Relaxed point defects in BaRb2Ta2O7 (I4/mmm)

Each is one defect in a periodic cell, named by the atoms that it adds and removes. Nearby atoms may have rearranged, and its site needn't be the most stable one. Unless it was free, the lattice is the bulk crystal's, which may come from another functional.

Ta in place of one O atom (Ba9O62Rb18Ta19, charge +7), loosely relaxed in r2SCAN:
108
Lattice="12.094 0 0 0 12.094 0 6.047 6.047 11.3687" pbc="T T T"
O 4.024 0.001 -0.001
O 8.217 12.093 0.315
O 11.903 12.096 0.335
O 2.044 3.985 1.911
O 6.007 3.983 1.908
O 10.072 4.09 1.945
O 4.026 6.047 1.939
O 8.015 6.048 1.878
O 12.13 6.048 1.874
O 10.073 8.004 1.944
O 2.044 8.11 1.909
O 6.006 8.112 1.907
O 4.025 10.093 1.95
O 4.024 2.001 1.95
Ta 8.023 4.082 2.097
Ta 12.123 4.079 2.101
Ta 8.023 8.018 2.098
Ta 12.123 8.014 2.1
O 1.982 12.094 2.146
O 8.176 1.947 2.165
O 11.979 1.952 2.174
Ta 4.026 4.03 2.207
Ta 4.025 8.066 2.208
O 8.177 10.145 2.164
O 11.977 10.143 2.173
Ta 4.024 12.094 2.169
O 6.068 12.094 2.155
Ta 7.913 12.095 2.172
Ta 12.232 12.094 2.182
O 7.939 4.154 3.926
O 12.203 4.165 3.93
O 7.938 7.938 3.925
O 12.203 7.93 3.928
O 4.026 4.01 4.002
O 4.027 8.085 4.003
O 4.024 12.094 3.991
Rb 10.073 2.657 4.223
Rb 10.073 9.435 4.222
O 8.604 12.092 4.211
O 11.534 12.094 4.212
Rb 5.996 6.047 4.435
Rb 10.068 6.047 4.393
Rb 14.152 6.048 4.438
Rb 6.055 10.03 4.462
Rb 14.09 10.026 4.461
Rb 6.055 14.158 4.461
Rb 14.09 14.161 4.462
Ta 10.068 12.093 5.463
O 10.067 10.663 6.631
O 10.068 13.523 6.632
Rb 8.071 3.983 6.904
Rb 12.073 3.989 6.91
Rb 4.022 4.055 6.886
Rb 4.022 8.039 6.886
Rb 8.07 8.111 6.903
Rb 12.075 8.106 6.909
Rb 4.024 12.095 6.934
Rb 7.609 12.093 7.133
Rb 12.529 12.094 7.135
O 6.069 6.047 7.282
O 10.068 6.048 7.318
O 14.073 6.046 7.289
O 5.95 9.991 7.371
O 14.191 9.994 7.37
O 5.952 14.197 7.371
O 14.189 14.196 7.37
Ta 6.031 6.047 9.069
Ta 10.069 6.049 9.133
Ta 14.109 6.047 9.077
O 10.069 8.111 9.189
Ta 6.005 10.043 9.199
Ta 14.139 10.045 9.198
O 8.09 10.08 9.208
O 12.05 10.079 9.208
O 10.07 12.094 9.198
Ta 6.006 14.144 9.198
O 8.09 14.107 9.209
O 12.049 14.107 9.208
Ta 14.138 14.145 9.197
O 10.069 16.076 9.188
O 16.118 6.047 9.349
Ta 10.071 10.105 9.308
Ta 10.071 14.086 9.306
O 8.041 6.048 9.386
O 12.097 6.048 9.386
O 6.048 8.017 9.397
O 14.094 8.019 9.4
O 16.118 10.043 9.415
O 6.017 12.095 9.358
O 14.125 12.094 9.358
O 16.117 14.146 9.415
O 6.048 16.172 9.398
O 14.093 16.169 9.4
O 10.07 10.092 11.167
O 10.069 14.097 11.166
Ba 8.058 8.055 11.313
Ba 12.082 8.057 11.312
Ba 16.119 8.108 11.348
O 6.102 10.012 11.343
O 14.04 10.015 11.344
Ba 8.017 12.093 11.317
Ba 12.126 12.094 11.316
Ba 16.12 12.093 11.325
O 6.101 14.177 11.343
O 14.041 14.174 11.344
Ba 8.058 16.135 11.312
Ba 12.081 16.135 11.31
Ba 16.12 16.083 11.348

Ta in place of one O atom (Ba9O62Rb18Ta19, charge +4, atomic moments summing to 0.8 μB), loosely relaxed in r2SCAN:
108
Lattice="12.094 0 0 0 12.094 0 6.047 6.047 11.3687" pbc="T T T"
O 8.074 0.059 0.03
O 4.023 4.03 0.015
O 8.074 3.972 0.03
O 0.021 8.062 0.032
O 4.057 8.064 0.009
O 4.023 12.095 0.015
O 0.035 0.067 0.056
O 0.035 3.964 0.058
O 4.045 2.016 2
O 6.092 3.946 2.002
O 10.102 3.951 1.97
Ta 12.208 4.137 1.952
O 4.048 6.033 1.992
O 8.116 6.043 1.967
O 2.018 8.062 1.988
O 6.073 8.063 2.018
O 10.108 8.064 1.994
O 4.048 10.092 1.993
O 8.115 10.083 1.967
Ta 12.208 11.987 1.951
O 6.093 12.179 2.003
O 10.103 12.172 1.968
O 2.004 3.966 2.061
Ta 4.102 4.028 2.146
O 12.053 6.026 2.109
O 12.054 10.1 2.108
Ta 4.104 12.098 2.146
O 2.003 12.161 2.06
Ta 8.067 4.096 2.163
Ta 4.061 8.063 2.166
Ta 8.1 8.064 2.159
Ta 12.111 8.061 2.168
Ta 8.071 12.032 2.163
O 8.488 2.016 2.274
Ta 10.628 2.018 2.856
O 11.775 3.356 3.771
O 11.773 12.772 3.767
O 4.036 4.055 3.988
O 8.024 4.17 4.008
O 4.007 8.063 4.004
O 8.118 8.063 3.995
O 12.128 8.063 4.008
O 8.025 11.955 4.008
O 4.035 12.071 3.987
Rb 10.11 6.032 4.423
Rb 6.037 6.098 4.427
Rb 14.156 6.055 4.414
Rb 6.037 10.029 4.426
Rb 10.112 10.093 4.422
Rb 14.157 10.07 4.413
Rb 5.87 14.11 4.4
Rb 14.191 14.109 4.444
Rb 8.882 14.108 5.255
Rb 4.051 4.012 6.934
Rb 12.089 3.982 6.875
Rb 3.991 8.063 6.896
Rb 8.125 8.063 6.903
Rb 12.111 8.063 6.927
Rb 4.05 12.113 6.935
Rb 12.089 12.144 6.877
Rb 8.039 4.198 7.122
Rb 8.04 11.928 7.122
O 14.109 6.008 7.322
O 6.039 6.086 7.306
O 6.038 10.04 7.307
O 14.108 10.117 7.322
O 6.141 14.109 7.349
O 14.12 14.11 7.347
O 10.115 6.046 7.354
O 10.115 10.08 7.355
O 10.174 14.11 7.409
Ta 6.056 6.059 9.115
Ta 6.055 10.067 9.116
Ta 10.117 6.044 9.189
Ta 14.104 6.027 9.15
Ta 10.117 10.081 9.19
Ta 14.103 10.098 9.15
Ta 6.071 14.11 9.186
Ta 10.117 14.11 9.233
Ta 14.118 14.11 9.184
O 16.15 6.037 9.348
O 8.062 6.056 9.349
O 14.116 8.062 9.291
O 8.062 10.069 9.349
O 16.15 10.088 9.349
O 16.162 14.11 9.334
O 12.114 6.038 9.365
O 6.057 8.063 9.363
O 10.115 8.063 9.369
O 12.114 10.087 9.365
O 6.073 12.072 9.372
O 10.094 12.086 9.378
O 14.132 12.089 9.365
O 8.088 14.109 9.381
O 12.127 14.109 9.395
O 6.074 16.147 9.372
O 10.094 16.133 9.377
O 14.132 16.13 9.365
Ba 16.057 8.062 11.128
Ba 8.173 8.062 11.282
Ba 12.121 8.063 11.325
Ba 8.144 12.142 11.319
Ba 16.105 12.129 11.315
Ba 8.144 16.077 11.319
Ba 16.106 16.091 11.315
Ba 12.122 12.106 11.357
O 14.152 14.109 11.36
Ba 12.122 16.114 11.357

Ta in place of one Rb atom (Ba9O63Rb17Ta19, charge +4), loosely relaxed in r2SCAN:
108
Lattice="12.094 0 0 0 12.094 0 6.047 6.047 11.3687" pbc="T T T"
Ba 6.04 1.963 0.035
Ba 1.963 6.042 0.034
Ba 10.113 6.045 0.035
Ba 6.042 10.119 0.038
Ba 6.042 6.043 0.251
O 4.017 2.011 1.98
O 8.061 2.011 1.979
O 12.087 2.012 1.957
O 2.009 4.019 1.981
O 6.038 4.003 2.032
O 10.07 4.019 1.978
O 4 6.039 2.035
O 8.078 6.041 2.035
O 12.086 6.041 1.988
O 2.008 8.063 1.981
O 6.04 8.079 2.032
O 10.071 8.064 1.982
O 4.017 10.071 1.977
O 8.062 10.072 1.98
O 12.086 10.07 1.957
O 2.01 12.088 1.957
O 6.039 12.089 1.992
O 10.068 12.088 1.956
Ta 12.086 12.087 2.139
Ta 3.997 3.999 2.239
Ta 8.081 4 2.234
Ta 12.086 4.011 2.168
Ta 3.997 8.083 2.234
Ta 8.082 8.083 2.236
Ta 12.086 8.071 2.171
Ta 4.009 12.088 2.169
Ta 8.07 12.088 2.17
O 8.092 3.986 4.05
O 12.086 3.998 3.995
O 3.986 8.095 4.049
O 12.087 8.085 3.998
O 3.994 12.088 3.996
O 8.084 12.089 3.997
O 12.086 12.087 3.961
O 3.987 3.987 4.053
O 8.092 8.096 4.05
Rb 6.039 6.043 4.413
Rb 10.106 6.041 4.413
Rb 14.065 6.041 4.414
Rb 6.039 10.109 4.412
Rb 6.038 14.065 4.413
Rb 10.145 10.146 4.52
Rb 14.028 10.146 4.517
Rb 10.146 14.03 4.517
Rb 14.026 14.029 4.518
Rb 4.027 4.028 6.933
Rb 8.052 4.026 6.933
Rb 12.087 3.955 6.92
Rb 4.024 8.056 6.932
Rb 8.052 8.055 6.934
Rb 12.087 8.125 6.922
Rb 3.95 12.09 6.917
Rb 8.127 12.09 6.919
O 6.039 6.043 7.312
O 10.088 6.04 7.31
O 14.085 6.044 7.31
O 6.037 10.091 7.309
O 6.04 14.085 7.309
O 10.713 10.711 7.521
O 13.47 10.704 7.526
O 10.707 13.472 7.532
O 13.462 13.467 7.53
Ta 12.085 12.074 8.165
Ta 10.084 6.037 9.149
Ta 14.086 6.037 9.15
Ta 6.038 10.089 9.149
Ta 6.037 14.086 9.149
Ta 6.038 6.04 9.163
O 10.132 8.121 9.193
O 14.044 8.121 9.198
O 8.123 10.147 9.192
O 16.054 10.146 9.198
O 8.122 14.034 9.197
O 16.053 14.035 9.192
O 10.127 16.062 9.201
O 14.048 16.061 9.194
O 8.073 6.044 9.298
O 12.086 6.042 9.315
O 16.101 6.044 9.298
O 6.04 8.079 9.297
O 6.04 12.089 9.316
O 6.04 16.101 9.296
Ta 10.061 10.057 9.36
Ta 14.111 10.059 9.356
Ta 10.068 14.116 9.354
Ta 14.104 14.115 9.354
O 12.086 10.245 9.576
O 10.306 12.088 9.58
O 13.874 12.089 9.583
O 12.087 13.963 9.589
O 6.039 6.041 11.3
O 10.078 6.044 11.277
O 14.096 6.042 11.276
O 10.017 10.024 11.3
O 14.152 10.025 11.303
O 6.041 10.079 11.275
O 6.039 14.099 11.276
O 10.017 14.146 11.306
O 14.159 14.15 11.303
Ba 8.023 8.025 11.357
Ba 16.149 8.026 11.358
Ba 8.023 16.148 11.356
Ba 16.147 16.147 11.356

Ta in place of one Ba atom (Ba8O63Rb18Ta19, charge +3), loosely relaxed in r2SCAN:
108
Lattice="12.094 0 0 0 12.094 0 6.047 6.047 11.3687" pbc="T T T"
O 5.971 7.738 1.489
O 4.039 2.073 1.918
O 2.105 4.072 1.902
O 4.163 6.103 1.854
O 8.089 1.986 2.003
O 12.144 1.998 2.02
O 10.125 4.008 2.006
O 8.114 6.014 1.973
O 12.102 6.051 2.015
O 4.124 10.032 1.997
O 7.975 10.035 1.983
O 12.121 10.051 1.996
O 10.092 12.044 2.005
O 2.045 12.055 1.998
O 6.042 12.121 1.994
O 6.065 3.988 2.086
Ta 8.043 4.042 2.135
O 2.065 8.046 2.085
Ta 8.054 8.009 2.057
O 10.057 8.051 2.058
Ta 4.047 12.143 2.133
Ta 4.061 4.033 2.21
Ta 12.073 4.015 2.156
Ta 12.036 8.061 2.183
Ta 8.069 12.096 2.16
Ta 12.094 12.079 2.169
Ta 3.967 8.132 2.282
O 7.853 8.043 3.893
O 8.117 4.021 3.983
O 12.168 4.033 3.993
O 4.006 4.113 4.016
O 12.095 8.073 4.017
O 4.033 12.137 3.971
O 8.07 12.079 4.003
O 12.104 12.061 4.007
O 4.153 8.036 4.07
Rb 10.051 6.053 4.404
Rb 10.017 10.043 4.393
Rb 6.084 14.124 4.414
Rb 10.093 14.106 4.377
Rb 6.092 5.983 4.454
Rb 14.071 6.067 4.452
Rb 14.103 10.109 4.457
Rb 6.066 10.157 4.466
Rb 14.091 14.099 4.457
Rb 8.057 4.062 6.904
Rb 12.112 4.111 6.895
Rb 8.043 8.05 6.904
Rb 12.131 8.077 6.946
Rb 12.138 12.026 6.904
Rb 8.026 12.114 6.906
Rb 3.971 3.995 6.969
Rb 4.048 8.06 6.983
Rb 4.004 12.102 6.959
O 10.052 10.157 7.345
O 6.048 14.119 7.341
O 10.2 14.081 7.291
O 6.057 6.013 7.351
O 14.117 6.032 7.357
O 10.081 6.089 7.391
O 6.121 10.081 7.367
O 14.165 10.068 7.376
O 13.898 14.09 7.467
Ta 10.013 14.178 9.079
Ta 6.047 6.032 9.19
Ta 14.116 6.05 9.2
Ta 10.093 6.096 9.228
Ta 6.025 10.062 9.204
Ta 10.108 10.08 9.151
Ta 14.09 10.09 9.224
Ta 5.988 14.108 9.175
O 6.097 8.045 9.34
O 12.111 10.037 9.276
O 6.057 12.098 9.345
O 8.112 14.091 9.273
Ta 14.102 14.056 9.303
O 16.105 14.099 9.303
O 8.092 6.008 9.362
O 16.139 5.997 9.354
O 12.088 6.073 9.367
O 14.135 8.033 9.357
O 10.086 8.12 9.443
O 16.171 10.054 9.354
O 14.162 12.062 9.387
O 6.075 16.098 9.362
O 10.172 16.078 9.363
O 14.02 16.082 9.376
O 8.152 10.118 9.459
O 10.21 12.15 9.508
O 12.019 13.784 9.872
Ba 8.006 8.025 11.364
Ba 16.127 8.043 11.365
Ba 12.173 8.095 11.364
O 14.143 10.017 11.364
O 6.064 10.055 11.364
O 10.517 10.634 11.366
Ba 16.1 12.044 11.364
Ba 7.858 12.072 11.365
Ta 11.21 12.49 11.364
O 9.922 13.865 11.364
O 6.069 14.104 11.363
O 14.26 14.136 11.365
Ba 8.019 16.148 11.363
Ba 16.127 16.141 11.363
Ba 12.141 16.198 11.366
O 6.081 18.13 11.363
O 10.08 18.118 11.365
O 14.111 18.126 11.364

Ta in place of one Ba atom (Ba8O63Rb18Ta19, charge +2, atomic moments summing to 0.7 μB), loosely relaxed in r2SCAN:
108
Lattice="12.094 0 0 0 12.094 0 6.047 6.047 11.3687" pbc="T T T"
O 5.98 7.777 1.601
O 4.14 6.08 1.834
O 4.04 2.065 1.93
O 2.089 4.058 1.921
O 8.085 1.99 2.004
O 12.14 1.999 2.018
O 10.124 4.003 2.005
O 8.144 6.017 1.998
O 12.104 6.051 2.011
O 10.065 8.057 2.045
O 4.109 10.057 2.024
O 7.98 10.05 1.985
O 12.123 10.06 1.992
O 2.043 12.066 1.999
O 6.04 12.122 1.994
O 10.091 12.052 2.006
O 6.067 4.005 2.087
Ta 8.042 4.038 2.135
O 2.064 8.047 2.062
Ta 8.009 7.994 2.056
Ta 4.045 12.134 2.141
Ta 4.053 4.022 2.197
Ta 12.077 4.022 2.153
Ta 3.986 8.135 2.238
Ta 12.031 8.061 2.173
Ta 8.064 12.084 2.159
Ta 12.093 12.08 2.168
O 7.886 8.058 3.903
O 8.118 4.014 3.987
O 12.159 4.037 3.994
O 4.01 4.107 4.012
O 4.146 8.026 4.041
O 12.098 8.075 4.012
O 4.033 12.148 3.982
O 8.067 12.082 4.004
O 12.105 12.063 4.008
Rb 6.089 5.992 4.439
Rb 10.047 6.058 4.393
Rb 14.082 6.074 4.435
Rb 10.017 10.038 4.386
Rb 14.108 10.097 4.443
Rb 6.085 14.124 4.416
Rb 10.092 14.102 4.385
Rb 6.06 10.145 4.46
Rb 14.088 14.103 4.452
Rb 8.063 4.052 6.918
Rb 12.105 4.097 6.903
Rb 8.042 8.056 6.91
Rb 12.131 8.077 6.943
Rb 12.134 12.038 6.92
Rb 8.037 12.12 6.925
Rb 3.971 3.991 6.976
Rb 4.047 8.057 6.975
Rb 4.002 12.106 6.967
O 10.057 10.153 7.35
O 6.051 14.121 7.346
O 10.192 14.072 7.319
O 6.058 6.016 7.35
O 14.114 6.035 7.355
O 10.08 6.101 7.38
O 6.113 10.085 7.366
O 14.166 10.061 7.373
O 13.933 14.105 7.456
Ta 10.033 14.182 9.122
Ta 6.046 6.033 9.191
Ta 14.111 6.037 9.201
Ta 10.092 6.086 9.22
Ta 6.03 10.069 9.207
Ta 10.1 10.069 9.165
Ta 14.09 10.086 9.226
Ta 5.984 14.108 9.186
O 6.093 8.046 9.341
O 12.115 10.052 9.275
O 6.059 12.098 9.348
Ta 14.056 14.041 9.303
O 8.11 14.094 9.297
O 16.112 14.105 9.315
O 10.155 16.104 9.337
O 8.09 6.02 9.361
O 16.138 6.005 9.353
O 12.086 6.075 9.367
O 14.131 8.037 9.356
O 10.086 8.112 9.431
O 8.137 10.105 9.44
O 16.172 10.05 9.356
O 14.191 12.065 9.36
O 6.077 16.107 9.366
O 14.027 16.097 9.374
O 10.187 12.127 9.527
O 12.027 13.824 9.759
Ba 8.016 8.037 11.364
Ba 16.126 8.046 11.364
Ba 12.164 8.097 11.365
O 14.156 10.011 11.364
O 6.071 10.064 11.365
O 10.458 10.468 11.365
Ba 7.916 12.1 11.365
Ba 16.092 12.053 11.364
Ta 11.175 12.368 11.365
O 10.022 13.995 11.364
O 6.067 14.106 11.364
O 14.255 14.158 11.364
Ba 8.028 16.131 11.364
Ba 16.119 16.129 11.363
Ba 12.123 16.161 11.364
O 6.082 18.137 11.364
O 10.076 18.121 11.365
O 14.113 18.132 11.364

Ba in place of one Rb atom (Ba19O126Rb35Ta36, charge +1), relaxed in r2SCAN:
216
Lattice="-10.0783 -2.0157 -11.3687 -2.0157 -10.0783 11.3687 -6.047 10.0783 11.3687" pbc="T T T"
O -10.079 -2.016 -11.324
Ta -10.079 -2.014 -9.152
O -10.08 -2.012 -7.276
Rb -10.082 -6.071 -4.399
Rb -6.023 -2.014 -4.399
Rb -10.081 2.039 -4.399
Ba -10.079 -2.015 -4.215
O -12.01 -3.949 -4.009
O -8.148 -3.948 -4.008
O -12.009 -0.086 -4.009
O -8.146 -0.086 -4.01
Ta -12.097 -8.078 -2.152
Ta -4.016 0.001 -2.152
Ta -12.096 4.047 -2.154
Ta -12.11 -4.046 -2.134
Ta -8.048 -4.044 -2.133
Ta -12.111 0.017 -2.133
Ta -8.047 0.017 -2.134
O -10.081 -8.063 -1.998
O -12.091 -6.044 -2.018
O -8.069 -6.041 -2.02
O -10.079 -4.003 -2.005
O -6.052 -4.027 -2.022
O -12.064 -2.017 -2.006
O -8.093 -2.017 -2.005
O -4.03 -2.015 -1.998
O -10.078 -0.031 -2.007
O -6.051 -0.005 -2.019
O -12.09 2.01 -2.022
O -8.067 2.01 -2.025
O -14.108 4.029 -1.993
Ba -10.084 -10.081 0.024
O -12.095 -8.06 0.012
O -8.065 -8.054 0.005
Ba -10.08 -6.052 0.005
Ba -6.043 -6.05 0.007
O -12.095 -4.031 -0.014
O -8.063 -4.031 -0.014
O -4.038 -4.029 0.004
Ba -10.078 -2.015 0.013
Ba -6.041 -2.013 0.005
Ba -2.012 -2.011 0.023
O -12.094 -0.001 -0.016
O -8.062 0 -0.016
O -4.034 0.001 0.011
Ba -14.115 2.022 0.009
Ba -10.078 2.02 0.002
Ba -6.041 2.021 0.007
O -12.093 4.024 0.005
O -8.063 4.024 -0.001
Ba -14.115 6.051 0.025
O -12.095 -10.079 2.047
O -10.079 -8.059 2.018
O -12.094 -6.042 2.009
O -8.064 -6.041 2.006
O -14.105 -4.029 2.005
O -10.079 -4.03 2.002
O -6.052 -4.029 2.006
O -12.094 -2.015 2.001
O -8.062 -2.014 2.001
O -4.034 -2.015 2.018
O -14.105 0 2.005
O -10.078 0.001 2.001
O -6.051 0.001 2.009
O -2.014 0.002 2.047
O -12.093 2.011 2.006
O -8.063 2.012 2.004
O -4.032 2.017 2.019
O -14.109 4.032 2.021
O -10.078 4.03 2.009
O -6.048 4.032 2.01
O -12.095 6.045 2.019
O -16.127 6.053 2.051
O -14.116 8.065 2.05
Ta -12.094 -8.057 2.179
Ta -8.059 -8.058 2.171
Ta -12.095 -4.029 2.174
Ta -8.063 -4.03 2.174
Ta -4.035 -4.034 2.171
Ta -12.094 0 2.175
Ta -8.064 0.001 2.174
Ta -4.037 0.001 2.178
Ta -12.091 4.028 2.171
Ta -8.063 4.031 2.168
O -12.094 -8.05 4.025
O -8.057 -8.054 4.019
O -12.092 -4.027 4.017
O -8.064 -4.028 4.017
O -4.039 -4.035 4.019
O -12.09 -0.003 4.017
O -8.065 -0.002 4.016
O -4.042 0.001 4.025
O -16.127 4.024 4.027
O -12.087 4.023 4.019
O -8.062 4.028 4.015
O -4.036 4.038 4.019
O -12.086 8.064 4.027
Rb -10.059 -10.058 4.407
Rb -14.112 -6.041 4.42
Rb -10.076 -6.042 4.418
Rb -6.045 -6.047 4.42
Rb -14.109 -2.015 4.419
Rb -10.077 -2.016 4.415
Rb -6.051 -2.017 4.417
Rb -2.035 -2.032 4.408
Rb -14.108 2.013 4.42
Rb -10.076 2.016 4.417
Rb -6.05 2.019 4.418
Rb -2.034 2.036 4.41
Rb -14.092 6.03 4.41
Rb -10.073 6.046 4.42
Rb -8.08 -8.081 6.97
Rb -4.03 -8.066 6.967
Rb -16.129 -4.03 6.966
Rb -12.099 -4.027 6.964
Rb -8.064 -4.031 6.964
Rb -4.015 -4.015 6.97
Rb -16.129 -0.004 6.966
Rb -12.098 0.001 6.964
Rb -8.07 0.005 6.962
Rb -4.056 0.001 6.969
Rb -8.064 4.034 6.963
Rb -4.012 4.013 6.968
Rb -12.116 4.053 6.969
Rb -8.055 8.061 6.968
O -6.039 -10.077 7.369
O -2.02 -6.055 7.37
O -14.117 -6.041 7.367
O -10.078 -6.043 7.363
O -6.046 -6.049 7.364
O -14.117 -2.015 7.374
O -10.084 -2.014 7.366
O -6.053 -2.017 7.362
O -14.112 2.011 7.367
O -10.089 2.026 7.364
O -6.051 2.023 7.364
O -10.074 6.048 7.367
O -6.039 6.044 7.372
Ta -10.078 -6.031 9.211
Ta -6.046 -6.048 9.212
Ta -14.114 -2.014 9.22
Ta -10.085 -2.01 9.213
Ta -6.062 -2.016 9.21
Ta -14.113 2.004 9.215
Ta -10.085 2.019 9.211
Ta -6.062 2.018 9.212
Ta -10.064 6.048 9.214
Ta -6.043 6.048 9.218
O -4.027 -2.012 9.344
O -4.026 2.012 9.345
O -4.029 -10.08 9.383
O -6.048 -8.064 9.372
O -2.016 -8.065 9.383
O -12.095 -6.048 9.365
O -8.064 -6.05 9.366
O -4.031 -6.047 9.372
O -14.112 -4.03 9.375
O -10.081 -4.029 9.368
O -6.046 -4.031 9.366
O -16.128 -2.016 9.385
O -12.099 -2.015 9.374
O -8.066 -2.014 9.367
O -14.114 0 9.376
O -10.082 0.003 9.367
O -6.047 0.001 9.363
O -12.099 2.019 9.37
O -8.066 2.018 9.366
O -10.082 4.035 9.37
O -6.044 4.032 9.374
O -8.06 6.048 9.373
O -6.045 8.063 9.382
Ba -4.029 -8.066 11.39
O -6.048 -6.046 11.376
Ba -12.095 -4.031 11.379
Ba -8.062 -4.031 11.373
Ba -4.037 -4.037 11.375
O -14.116 -2.015 11.387
O -10.079 -2.014 11.375
O -6.039 -2.014 11.367
Ba -12.096 0.001 11.38
Ba -8.063 0.001 11.373
Ba -4.037 0.001 11.369
O -10.078 2.016 11.373
O -6.04 2.016 11.369
Ba -8.062 4.034 11.378
O -6.047 6.054 11.386
O -4.032 -6.044 13.387
O -10.078 -4.033 13.378
O -6.046 -4.029 13.379
O -12.093 -2.015 13.385
O -8.059 -2.014 13.377
O -14.111 0.003 13.388
O -10.077 0 13.38
O -6.044 0.001 13.376
O -12.093 2.018 13.38
O -8.06 2.017 13.378
O -10.079 4.032 13.379
O -6.047 4.031 13.383
O -8.065 6.049 13.388
Ta -6.05 -6.042 13.539
Ta -14.105 -2.015 13.548
Ta -10.076 -2.015 13.54
Ta -6.047 -2.013 13.537
Ta -10.076 2.015 13.538
Ta -6.046 2.015 13.539
Ta -6.048 6.043 13.548
O -10.074 -2.016 15.386
O -6.044 -2.012 15.384
O -10.075 2.015 15.385
O -6.043 2.014 15.385
Rb -8.063 -4.03 15.789
Rb -12.089 0.003 15.789
Rb -8.061 0.001 15.79
Rb -8.065 4.028 15.789
O -8.064 0 18.752
Ta -8.06 -0.004 20.597
